Relaxed structures from a DFT study of the aqueous cleavage of the Si-Ge bond of Si(OSiH3)(GeH3)2-GeH3 (a cluster model of SiGe under its native oxide) by water; 3 further explicit waters

They can include metastable forms and fragments. Learned potentials proposed many of the starting structures.

The reactants' complex (3 Ge, 20 H, 5 O and 2 Si atoms, singlet), relaxed in B3LYP-D4 in a continuum of water:
30
pbc="F F F"
Si 0.179 -2.484 0.408
O -0.256 -1.076 -0.353
Si -1.547 -0.004 -0.337
Ge -3.609 -1.229 -0.426
Ge -1.382 1.4 -2.269
Ge -1.486 1.285 1.687
O 2.285 0.668 2.079
O 2.091 0.018 -1.668
O 1.887 2.295 -0.113
O 3.595 -1.071 0.382
H -1.008 -3.366 0.515
H 1.227 -3.127 -0.412
H 0.696 -2.185 1.764
H -3.63 -2.202 -1.624
H -3.848 -2.047 0.861
H -4.776 -0.233 -0.586
H -2.735 2.113 -2.474
H -1.076 0.564 -3.528
H -0.292 2.479 -2.117
H -0.653 2.575 1.54
H -2.916 1.685 2.107
H -0.868 0.441 2.825
H 1.467 0.239 2.376
H 2.763 -0.021 1.556
H 2.021 0.893 -1.215
H 1.262 -0.428 -1.415
H 0.966 2.596 -0.15
H 1.954 1.786 0.733
H 3.158 -0.724 -0.435
H 4.531 -0.839 0.288

The products' complex (3 Ge, 20 H, 5 O and 2 Si atoms, singlet), relaxed in B3LYP-D4 in a continuum of water:
30
pbc="F F F"
Si 0.101 2.211 2.089
O 0.249 1.421 0.653
Si 1.214 0.804 -0.532
Ge 0.153 1.212 -2.643
Ge 3.382 1.808 -0.357
Ge -2.871 -0.011 0.442
O 1.391 -0.821 -0.28
O 0.027 -2.536 -1.765
O 0.223 -1.929 2.016
O -1.151 -3.706 0.413
H -0.014 1.227 3.191
H 1.293 3.066 2.312
H -1.118 3.05 2.041
H -0.437 2.638 -2.68
H 1.176 1.096 -3.794
H -0.988 0.212 -2.925
H 4.035 1.501 1.009
H 3.3 3.342 -0.508
H 4.316 1.272 -1.463
H -1.944 -0.799 -0.491
H -2.947 1.455 -0.017
H -2.334 -0.068 1.883
H 0.889 -1.459 -0.872
H -0.629 -2.011 -2.25
H -0.485 -2.998 -1.052
H -0.411 -1.278 2.354
H 0.685 -1.465 1.282
H -4.282 -0.629 0.409
H -0.723 -3.093 1.061
H -2.099 -3.511 0.473

An intermediate (3 Ge, 20 H, 5 O and 2 Si atoms, singlet), relaxed in B3LYP-D4 in a continuum of water:
30
pbc="F F F"
Si -1.929 -0.833 -1.073
O -0.306 -0.855 -1.36
Si 1.21 -0.851 -0.711
Ge 2.675 0.131 -2.32
Ge 1.772 -3.091 -0.07
Ge -0.692 -1.084 2.922
O 0.172 2.504 0.497
O -1.845 2.339 2.073
O 1.228 0.147 0.627
O -0.491 2.784 -1.977
H -2.243 0.12 0.016
H -2.394 -2.188 -0.697
H -2.6 -0.405 -2.323
H 2.214 1.561 -2.681
H 2.689 -0.707 -3.615
H 4.118 0.211 -1.782
H 2.181 -3.915 -1.311
H 2.957 -3.103 0.918
H 0.576 -3.801 0.597
H -1.827 -0.039 3.376
H -1.732 -2.205 2.47
H -0.455 -1.663 4.387
H 0.635 1.597 0.548
H -0.659 2.445 1.103
H -2.689 2.334 1.592
H -1.807 1.465 2.519
H 0.727 -0.237 1.435
H -1.408 2.544 -2.188
H -0.135 2.619 -0.472
H 0.058 2.177 -2.502

An intermediate (3 Ge, 20 H, 5 O and 2 Si atoms, singlet), relaxed in B3LYP-D4 in a continuum of water:
30
pbc="F F F"
Si 0.705 1.91 -2.491
O 0.848 0.808 -1.284
Si -0.232 -0.522 -0.657
Ge -1.001 -1.335 -2.788
Ge -1.679 1.048 0.467
Ge -1.519 -2.459 0.481
O 1.296 -1.433 2.705
O 1.169 1.034 3.01
O 1.156 -1.243 0.05
O 2.15 1.888 0.857
H 1.447 1.481 -3.704
H 1.272 3.2 -2.023
H -0.718 2.125 -2.863
H -0.563 -0.53 -4.041
H -0.508 -2.786 -3.017
H -2.547 -1.394 -2.816
H -1.597 0.917 2.012
H -1.42 2.547 0.153
H -3.164 0.769 0.118
H -1.46 -2.486 2.051
H -3.062 -2.554 0.223
H -1.04 -3.91 0.124
H 1.201 -0.03 2.932
H 1.252 -1.465 1.708
H 0.228 1.286 3.046
H 1.553 1.418 2.111
H 1.978 -0.796 -0.211
H 0.48 -1.868 3.002
H 1.676 1.526 0.062
H 2.098 2.854 0.782

A reactant or product on its own (2 Ge, 10 H, 2 O and 2 Si atoms, singlet), relaxed in B3LYP-D4 in a continuum of water:
16
pbc="F F F"
O 0.821 -0.146 1.989
Si 0.425 -0.177 0.376
Ge 1.093 1.966 -0.456
Ge 1.453 -2.037 -0.727
O -1.201 -0.377 0.198
Si -2.704 0.297 0.245
H 0.764 -0.966 2.505
H 0.651 2.132 -1.924
H 0.468 3.11 0.37
H 2.628 2.111 -0.399
H 2.99 -1.97 -0.607
H 1.09 -2.045 -2.227
H 0.978 -3.371 -0.11
H -2.632 1.717 -0.176
H -3.246 0.214 1.623
H -3.577 -0.46 -0.681
